Relaxed structures from a DFT study of Te on Nb's site in Nb (Im-3m)

They can include metastable forms and reference structures, such as a clean host or a free molecule. Learned potentials proposed many of the starting structures, and made any amorphous part.

A periodic cell (Nb215Te), relaxed in r2SCAN:
216
Lattice="-9.9131 9.9131 9.9131 9.9131 -9.9131 9.9131 9.9131 9.9131 -9.9131" pbc="T T T"
Nb 8.223 8.223 -8.223
Nb 6.585 6.585 -6.585
Nb 9.913 6.603 -6.603
Nb 6.603 9.913 -6.603
Nb 4.957 4.957 -4.957
Nb 8.263 4.955 -4.955
Nb 11.563 4.955 -4.955
Nb 4.955 8.263 -4.955
Nb 8.265 8.265 -4.961
Nb 4.955 11.563 -4.955
Nb 3.328 3.328 -3.328
Nb 6.614 3.3 -3.3
Nb 9.913 3.303 -3.303
Nb 13.212 3.3 -3.3
Nb 3.3 6.614 -3.3
Nb 6.613 6.613 -3.299
Nb 9.913 6.609 -3.303
Nb 3.303 9.913 -3.303
Nb 6.609 9.913 -3.303
Nb 3.3 13.212 -3.3
Nb 1.69 1.69 -1.69
Nb 8.259 1.653 -1.653
Nb 11.567 1.653 -1.653
Nb 4.958 4.958 -1.65
Nb 8.262 4.957 -1.651
Nb 11.564 4.957 -1.651
Nb 1.653 8.259 -1.653
Nb 4.957 8.262 -1.651
Nb 8.261 8.261 -1.654
Nb 1.653 11.567 -1.653
Nb 4.957 11.564 -1.651
Nb 4.952 1.648 -1.648
Nb 14.875 1.648 -1.648
Nb 1.648 4.952 -1.648
Nb 1.648 14.875 -1.648
Te 0 0 0
Nb 3.3 0 0
Nb 6.616 0 0
Nb 9.913 0 0
Nb 13.21 0 0
Nb 16.527 0 0
Nb 0 3.3 0
Nb 3.31 3.31 0
Nb 6.61 3.304 0
Nb 9.913 3.305 0
Nb 13.216 3.304 0
Nb 0 6.616 0
Nb 3.304 6.61 0
Nb 6.61 6.61 0
Nb 9.913 6.608 0
Nb 0 9.913 0
Nb 3.305 9.913 0
Nb 6.608 9.913 0
Nb 0 13.21 0
Nb 3.304 13.216 0
Nb 0 16.527 0
Nb 4.952 -1.648 1.648
Nb 14.875 -1.648 1.648
Nb 4.952 1.648 1.648
Nb 14.875 1.648 1.648
Nb -1.648 4.952 1.648
Nb 1.648 4.952 1.648
Nb -1.648 14.875 1.648
Nb 1.648 14.875 1.648
Nb 1.69 -1.69 1.69
Nb 8.259 -1.653 1.653
Nb 11.567 -1.653 1.653
Nb -1.69 1.69 1.69
Nb 1.69 1.69 1.69
Nb 8.259 1.653 1.653
Nb 11.567 1.653 1.653
Nb 4.958 4.958 1.65
Nb 8.262 4.957 1.651
Nb 11.564 4.957 1.651
Nb -1.653 8.259 1.653
Nb 1.653 8.259 1.653
Nb 4.957 8.262 1.651
Nb 8.261 8.261 1.654
Nb -1.653 11.567 1.653
Nb 1.653 11.567 1.653
Nb 4.957 11.564 1.651
Nb 3.328 -3.328 3.328
Nb 6.614 -3.3 3.3
Nb 9.913 -3.303 3.303
Nb 13.212 -3.3 3.3
Nb 0 0 3.3
Nb 3.31 0 3.31
Nb 6.61 0 3.304
Nb 9.913 0 3.305
Nb 13.216 0 3.304
Nb -3.328 3.328 3.328
Nb 0 3.31 3.31
Nb 3.328 3.328 3.328
Nb 6.614 3.3 3.3
Nb 9.913 3.303 3.303
Nb 13.212 3.3 3.3
Nb -3.3 6.614 3.3
Nb 0 6.61 3.304
Nb 3.3 6.614 3.3
Nb 6.613 6.613 3.299
Nb 9.913 6.609 3.303
Nb -3.303 9.913 3.303
Nb 0 9.913 3.305
Nb 3.303 9.913 3.303
Nb 6.609 9.913 3.303
Nb -3.3 13.212 3.3
Nb 0 13.216 3.304
Nb 3.3 13.212 3.3
Nb 4.957 -4.957 4.957
Nb 8.263 -4.955 4.955
Nb 11.563 -4.955 4.955
Nb 4.958 -1.65 4.958
Nb 8.262 -1.651 4.957
Nb 11.564 -1.651 4.957
Nb 1.648 -1.648 4.952
Nb -1.648 1.648 4.952
Nb 1.648 1.648 4.952
Nb 4.958 1.65 4.958
Nb 8.262 1.651 4.957
Nb 11.564 1.651 4.957
Nb -4.957 4.957 4.957
Nb -1.65 4.958 4.958
Nb 1.65 4.958 4.958
Nb 4.957 4.957 4.957
Nb 8.263 4.955 4.955
Nb 11.563 4.955 4.955
Nb -4.955 8.263 4.955
Nb -1.651 8.262 4.957
Nb 1.651 8.262 4.957
Nb 4.955 8.263 4.955
Nb 8.265 8.265 4.961
Nb -4.955 11.563 4.955
Nb -1.651 11.564 4.957
Nb 1.651 11.564 4.957
Nb 4.955 11.563 4.955
Nb 6.585 -6.585 6.585
Nb 9.913 -6.603 6.603
Nb 3.3 -3.3 6.614
Nb 6.613 -3.299 6.613
Nb 9.913 -3.303 6.609
Nb 0 0 6.616
Nb 3.304 0 6.61
Nb 6.61 0 6.61
Nb 9.913 0 6.608
Nb -3.3 3.3 6.614
Nb 0 3.304 6.61
Nb 3.3 3.3 6.614
Nb 6.613 3.299 6.613
Nb 9.913 3.303 6.609
Nb -6.585 6.585 6.585
Nb -3.299 6.613 6.613
Nb 0 6.61 6.61
Nb 3.299 6.613 6.613
Nb 6.585 6.585 6.585
Nb 9.913 6.603 6.603
Nb -6.603 9.913 6.603
Nb -3.303 9.913 6.609
Nb 0 9.913 6.608
Nb 3.303 9.913 6.609
Nb 6.603 9.913 6.603
Nb 8.223 -8.223 8.223
Nb -8.223 8.223 8.223
Nb 8.223 8.223 8.223
Nb 4.955 -4.955 8.263
Nb 8.265 -4.961 8.265
Nb 1.653 -1.653 8.259
Nb 4.957 -1.651 8.262
Nb 8.261 -1.654 8.261
Nb -1.653 1.653 8.259
Nb 1.653 1.653 8.259
Nb 4.957 1.651 8.262
Nb 8.261 1.654 8.261
Nb -4.955 4.955 8.263
Nb -1.651 4.957 8.262
Nb 1.651 4.957 8.262
Nb 4.955 4.955 8.263
Nb 8.265 4.961 8.265
Nb -4.961 8.265 8.265
Nb -1.654 8.261 8.261
Nb 1.654 8.261 8.261
Nb 4.961 8.265 8.265
Nb 6.603 -6.603 9.913
Nb 3.303 -3.303 9.913
Nb 6.609 -3.303 9.913
Nb 0 0 9.913
Nb 3.305 0 9.913
Nb 6.608 0 9.913
Nb -3.303 3.303 9.913
Nb 0 3.305 9.913
Nb 3.303 3.303 9.913
Nb 6.609 3.303 9.913
Nb -6.603 6.603 9.913
Nb -3.303 6.609 9.913
Nb 0 6.608 9.913
Nb 3.303 6.609 9.913
Nb 6.603 6.603 9.913
Nb 4.955 -4.955 11.563
Nb 1.653 -1.653 11.567
Nb 4.957 -1.651 11.564
Nb -1.653 1.653 11.567
Nb 1.653 1.653 11.567
Nb 4.957 1.651 11.564
Nb -4.955 4.955 11.563
Nb -1.651 4.957 11.564
Nb 1.651 4.957 11.564
Nb 4.955 4.955 11.563
Nb 3.3 -3.3 13.212
Nb 0 0 13.21
Nb 3.304 0 13.216
Nb -3.3 3.3 13.212
Nb 0 3.304 13.216
Nb 3.3 3.3 13.212
Nb 1.648 -1.648 14.875
Nb -1.648 1.648 14.875
Nb 1.648 1.648 14.875
Nb 0 0 16.527
